Relaxed crystal structures

InRu2O6 (P-3m1), relaxed in r2SCAN:
{"group": "P-3m1", "cell": {"a": 8.752, "c": 4.908}, "sites": [["In", "1a", 0, 0, 0], ["In", "2d", "1/3", "2/3", 0.4813], ["Ru", "6g", 0.3581, 0, 0], ["O", "6i", 0.127, 0.873, 0.8086], ["O", "6i", 0.2228, 0.7772, 0.2052], ["O", "6i", 0.4492, 0.5508, 0.7385]]}

In6ReO12 (R-3), relaxed in r2SCAN:
{"group": "R-3", "cell": {"a": 9.528, "c": 8.928}, "sites": [["In", "18f", 0.0329, 0.2482, 0.645], ["Re", "3a", 0, 0, 0], ["O", "18f", 0.0155, 0.177, 0.8838], ["O", "18f", 0.0198, 0.2185, 0.3943]]}

In6ReO12 (R-3), relaxed in HSE06:
{"group": "R-3", "cell": {"a": 9.513, "c": 8.912}, "sites": [["In", "18f", 0.032, 0.2474, 0.6448], ["Re", "3a", 0, 0, 0], ["O", "18f", 0.0127, 0.1749, 0.8839], ["O", "18f", 0.0191, 0.2185, 0.3943]]}

In2Ir2O7 (Fd-3m), relaxed in r2SCAN:
{"group": "Fd-3m", "origin": 2, "cell": {"a": 10.007}, "sites": [["In", "16c", 0, 0, 0], ["Ir", "16d", 0.5, 0.5, 0.5], ["O", "8a", 0.125, 0.125, 0.125], ["O", "48f", 0.4117, 0.125, 0.125]]}

Co3In2O8 (C2/m), relaxed in r2SCAN+U:
{"group": "C2/m", "cell": {"a": 10.403, "b": 5.724, "c": 4.837, "beta": 109.92}, "sites": [["Co", "2a", 0, 0, 0], ["Co", "4h", 0, 0.2546, 0.5], ["In", "4i", 0.277, 0, 0.8354], ["O", "4i", 0.1006, 0, 0.4116], ["O", "4i", 0.3966, 0, 0.5608], ["O", "8j", 0.1117, 0.2224, 0.8975]]}
